Relaxed structures from a DFT study of one Ir atom on free-standing monolayer h-BN with a Stone-Wales defect

They can include metastable forms and reference structures, such as a clean host or a free molecule. Learned potentials proposed many of the starting structures, and made any amorphous part.

A slab (36 B, 1 Ir and 36 N atoms, net moment 3 μB), relaxed in r2SCAN+rVV10:
73
Lattice="14.9964 0 0 -7.4982 12.9873 0 0 0 14" pbc="T T F"
N -0.294 1.208 5.824
Ir -6.033 12.106 5.92
B 1.123 1.04 5.96
B 6.921 12.844 6.197
N 1.772 2.134 6.625
N -0.639 2.324 6.606
N 5.697 12.479 6.909
B 0.606 2.888 7.028
N -4.313 12.406 6.976
B 4.334 0.28 7.136
B 11.965 0.319 7.106
N 4.316 1.759 7.128
B 3.085 2.563 7.095
N 11.932 1.786 7.184
B 13.116 2.643 7.196
B 8.161 10.95 7.3
N 3.198 12.596 7.328
B 6.879 0.313 7.406
B 9.419 0.321 7.387
N 6.865 1.758 7.374
N 9.402 1.764 7.402
B 5.59 2.467 7.352
B 10.664 2.48 7.434
B 5.656 11.102 7.375
N -1.879 12.579 7.4
B 8.131 2.472 7.467
N 5.619 3.909 7.546
B -4.298 11.068 7.47
B 3.171 11.158 7.533
N 0.655 12.592 7.466
N 8.135 3.908 7.623
N 3.124 3.957 7.557
N -5.573 10.329 7.612
N 4.414 10.422 7.614
N 6.896 10.386 7.611
B -1.848 11.147 7.644
B 0.659 11.159 7.645
N 10.65 3.912 7.7
B 4.382 4.649 7.672
B 6.877 4.619 7.677
N 1.919 10.448 7.706
N -1.861 3.971 7.797
N 0.639 4.074 7.772
B 9.39 4.619 7.763
B 1.913 4.72 7.818
N 6.886 6.06 7.839
B 6.899 8.95 7.834
B 4.411 8.99 7.823
N -3.075 10.391 7.768
N -0.591 10.442 7.782
B 11.883 4.654 7.898
N 4.394 6.088 7.868
N 9.392 6.058 7.935
B 5.645 6.798 7.875
B 8.139 6.773 7.914
N 5.649 8.246 7.884
N 8.145 8.22 7.92
N 3.162 8.285 7.935
B 9.408 8.91 7.869
B 1.913 9.013 7.905
B -0.625 4.721 7.95
N 1.915 6.138 8.047
B 3.163 6.842 7.965
B 10.641 6.786 8.038
N -4.341 8.227 8.016
B -3.091 8.969 7.981
B -0.594 9.009 7.991
N -3.106 6.086 8.102
B 0.657 6.854 8.118
N -1.843 8.275 8.1
N 0.662 8.298 8.051
N -0.605 6.138 8.176
B -1.859 6.834 8.153

A slab (36 B, 1 Ir and 36 N atoms, net moment 3 μB), relaxed in r2SCAN+rVV10:
73
Lattice="14.9964 0 0 -7.4982 12.9873 0 0 0 14" pbc="T T F"
Ir -6.268 12.853 5.774
B 8.196 11.025 6.389
N 6.899 10.398 6.523
B 5.624 11.134 6.549
N 5.597 12.582 6.536
N -4.344 12.535 6.557
B 14.435 0.071 6.724
N -5.573 10.339 6.681
N 4.387 10.427 6.739
B -4.331 11.109 6.722
B 6.898 8.962 6.778
B 4.316 0.332 6.916
N 8.142 8.232 6.911
N 5.644 8.261 6.905
B 9.407 8.926 6.897
B 4.395 8.992 6.89
N -3.096 10.411 6.942
B 3.149 11.171 6.878
B 11.925 0.338 6.987
N 1.896 10.457 6.979
B -1.866 11.166 6.986
B 0.642 11.175 7.027
N -1.894 12.612 6.987
N 3.157 12.616 6.968
B 6.864 0.338 7.072
B 9.397 0.339 7.09
N 6.867 1.779 7.146
N 6.888 6.09 7.137
B 5.645 6.826 7.088
B 8.143 6.799 7.091
N -4.344 8.236 7.08
N 3.148 8.293 7.065
B -3.103 8.98 7.078
B 1.897 9.018 7.081
N -0.609 10.454 7.052
N 0.635 12.616 7.054
N 4.314 1.778 7.193
N 9.409 1.776 7.211
B 5.598 2.488 7.206
B 8.139 2.488 7.21
B 6.884 4.647 7.222
N 4.394 6.125 7.234
N 9.395 6.084 7.222
B 10.647 6.806 7.234
N -1.854 8.285 7.213
N 0.647 8.307 7.22
B -0.608 9.017 7.16
N 5.623 3.936 7.268
N 8.14 3.928 7.254
B 9.4 4.641 7.304
B 4.389 4.685 7.349
B 3.153 6.866 7.251
N 11.961 1.751 7.397
B 10.68 2.477 7.352
N 10.658 3.925 7.423
N -3.1 6.109 7.398
B -1.862 6.858 7.389
B 0.647 6.883 7.425
B 3.119 2.538 7.539
B 11.899 4.671 7.523
N 1.909 6.177 7.467
B 1.194 0.732 7.56
N 3.141 3.989 7.563
N -0.61 6.174 7.553
B 1.917 4.763 7.694
B 13.153 2.521 7.798
N -1.851 3.982 7.752
B -0.62 4.761 7.796
N 1.848 1.936 7.9
N -0.165 0.606 8.027
N 0.658 4.132 7.996
B 0.652 2.737 8.131
N -0.575 1.984 8.226

A slab (36 B, 1 Ir and 36 N atoms, net moment 3 μB), relaxed in r2SCAN+rVV10:
73
Lattice="14.9964 0 0 -7.4982 12.9873 0 0 0 14" pbc="T T F"
N 0.673 4.063 5.831
B 1.924 4.754 5.84
N 1.895 6.18 5.847
N -0.43 1.846 5.899
B 0.737 2.663 5.942
N 3.169 4.022 5.872
B -0.605 4.707 5.877
B 4.418 4.714 5.916
N -0.626 6.148 5.886
N 4.402 6.151 5.949
B 0.625 6.873 5.89
B 3.146 6.873 5.942
N 0.075 0.5 6.01
N 4.386 1.815 6.018
B 5.645 2.519 6.006
B 3.181 2.591 6.005
N -1.816 3.908 5.969
N 5.654 3.965 5.975
B 11.919 4.639 6.035
B 6.906 4.67 6.049
N -3.104 6.095 6.038
B -1.879 6.855 5.981
N -1.899 8.301 6.025
N 0.608 8.309 5.97
B -0.651 9.024 6.016
B 6.841 0.349 6.085
B 4.296 0.365 6.057
N 6.889 1.79 6.058
N 1.937 1.937 6.141
B 13.214 2.438 6.05
B 8.153 2.496 6.095
N 8.157 3.939 6.08
N 10.671 3.914 6.092
B 9.413 4.648 6.104
N 6.896 6.111 6.118
B 5.648 6.845 6.11
B 10.639 6.821 6.128
N 3.12 8.298 6.071
B -3.153 9.023 6.125
B 1.86 9.015 6.074
N -3.184 10.473 6.141
N -0.665 10.465 6.063
B -1.926 11.187 6.081
B 0.593 11.173 6.129
N -1.931 12.63 6.069
N 0.598 12.613 6.145
N -4.496 12.65 6.126
B 9.361 0.329 6.221
N 9.408 1.77 6.17
B 10.684 2.467 6.166
N 9.397 6.094 6.151
B 8.143 6.82 6.22
N -4.38 8.269 6.192
N 1.846 10.448 6.189
N 11.954 1.724 6.253
N 5.624 8.271 6.295
B 4.362 8.981 6.291
B -4.447 11.201 6.288
B 1.744 0.512 6.351
N 8.125 8.253 6.402
B 9.37 8.98 6.386
B 3.093 11.145 6.374
N 3.099 12.587 6.384
B 11.854 0.293 6.54
B 6.866 8.964 6.517
N 4.328 10.394 6.51
N -5.644 10.416 6.577
B 5.545 11.062 6.846
N 6.839 10.365 6.882
N 5.468 12.495 7.009
B 8.139 11.004 7.127
B 6.81 12.903 7.098
Ir -6.63 12.707 8.169

A slab (36 B, 1 Ir and 36 N atoms, net moment 3 μB), relaxed in r2SCAN+rVV10:
73
Lattice="14.9964 0 0 -7.4982 12.9873 0 0 0 14" pbc="T T F"
Ir 1.811 1.821 5.893
B 1.842 0.322 7.923
N 1.847 1.796 7.926
B 0.569 2.538 7.866
B 3.121 2.541 7.902
B 4.347 0.355 8.009
B 14.336 0.354 8.023
N -0.666 1.796 7.972
N 4.354 1.799 7.983
N 6.846 1.8 8.046
N 11.838 1.799 8.04
B 5.6 2.523 8.021
B 10.591 2.522 8.049
B 13.086 2.521 8.003
N -1.906 3.966 8.005
N 0.592 3.977 7.986
N 3.098 3.976 8.023
N 5.595 3.966 8.038
N 10.592 3.965 8.045
B -0.658 4.691 8.015
B 1.844 4.693 8.03
B 11.841 4.686 8.035
B -4.402 11.173 8.047
N -6.911 12.613 8.033
N -4.398 12.613 8.007
N -1.904 12.622 8.047
B 6.844 0.357 8.054
B 9.342 0.357 8.071
B 11.84 0.357 8.061
N 9.342 1.8 8.06
B 8.094 2.522 8.054
N 8.093 3.965 8.057
B 4.347 4.692 8.051
B 6.844 4.687 8.059
B 9.343 4.686 8.058
N -3.155 6.129 8.056
N -0.656 6.133 8.058
N 1.844 6.133 8.078
N 4.345 6.133 8.088
N 6.844 6.129 8.08
N 9.343 6.129 8.068
B 10.592 6.85 8.068
B -1.906 6.851 8.066
B 0.594 6.853 8.078
B 3.095 6.853 8.094
B 5.594 6.852 8.093
B 8.093 6.85 8.081
N -4.404 8.292 8.077
N -1.905 8.294 8.08
N 0.594 8.295 8.094
N 3.094 8.295 8.107
N 5.593 8.294 8.105
N 8.092 8.292 8.09
B -3.154 9.013 8.077
B -0.656 9.015 8.087
B 1.844 9.016 8.102
B 4.343 9.015 8.107
B 6.842 9.013 8.098
B 9.342 9.013 8.078
N -5.654 10.455 8.064
N -3.153 10.455 8.069
N -0.655 10.458 8.084
N 1.844 10.459 8.099
N 4.342 10.458 8.103
N 6.84 10.455 8.094
B -1.904 11.178 8.067
B 0.594 11.18 8.086
B 3.093 11.18 8.095
B 5.592 11.178 8.09
B 8.089 11.173 8.066
N 0.595 12.623 8.073
N 3.093 12.622 8.079
N 5.591 12.621 8.066

A slab (36 B and 36 N atoms), relaxed in r2SCAN+rVV10:
72
Lattice="14.9964 0 0 -7.4982 12.9873 0 0 0 14" pbc="T T F"
B 1.873 0.361 6.98
B 4.372 0.361 7.002
B 6.872 0.361 7.02
B 9.371 0.361 7.019
B 11.871 0.361 6.999
B 14.37 0.361 6.978
N -0.626 1.804 6.98
N 1.873 1.804 6.985
N 4.372 1.804 7.005
N 6.872 1.804 7.019
N 9.371 1.804 7.014
N 11.871 1.804 6.995
B 0.623 2.526 6.986
B 3.123 2.526 6.999
B 5.622 2.526 7.013
B 8.122 2.526 7.016
B 10.621 2.526 7.004
B 13.121 2.526 6.989
N -1.876 3.969 6.995
N 0.623 3.969 6.997
N 3.123 3.969 7.008
N 5.622 3.969 7.015
N 8.122 3.969 7.011
N 10.621 3.969 7.002
B -0.626 4.69 7
B 1.873 4.69 7.007
B 4.372 4.69 7.014
B 6.872 4.69 7.012
B 9.371 4.69 7.005
B 11.871 4.69 6.999
N -3.126 6.133 7.001
N -0.626 6.133 7.009
N 1.873 6.133 7.017
N 4.373 6.133 7.017
N 6.872 6.133 7.007
N 9.371 6.133 6.999
B -1.876 6.855 7.007
B 0.623 6.855 7.017
B 3.123 6.855 7.02
B 5.622 6.855 7.011
B 8.122 6.855 6.999
B 10.621 6.855 6.998
N -4.375 8.298 6.994
N -1.876 8.298 7.011
N 0.623 8.298 7.024
N 3.123 8.298 7.023
N 5.622 8.298 7.007
N 8.122 8.298 6.989
B -3.126 9.019 7.002
B -0.626 9.019 7.02
B 1.873 9.019 7.026
B 4.373 9.019 7.014
B 6.872 9.019 6.993
B 9.371 9.019 6.986
N -5.625 10.462 6.979
N -3.126 10.462 7.001
N -0.626 10.462 7.023
N 1.873 10.462 7.027
N 4.373 10.462 7.011
N 6.872 10.462 6.984
B -4.375 11.184 6.988
B -1.876 11.184 7.013
B 0.623 11.184 7.026
B 3.123 11.184 7.018
B 5.622 11.184 6.993
B 8.122 11.184 6.976
N -6.875 12.627 6.973
N -4.375 12.627 6.987
N -1.876 12.627 7.014
N 0.623 12.627 7.025
N 3.123 12.627 7.014
N 5.622 12.627 6.987
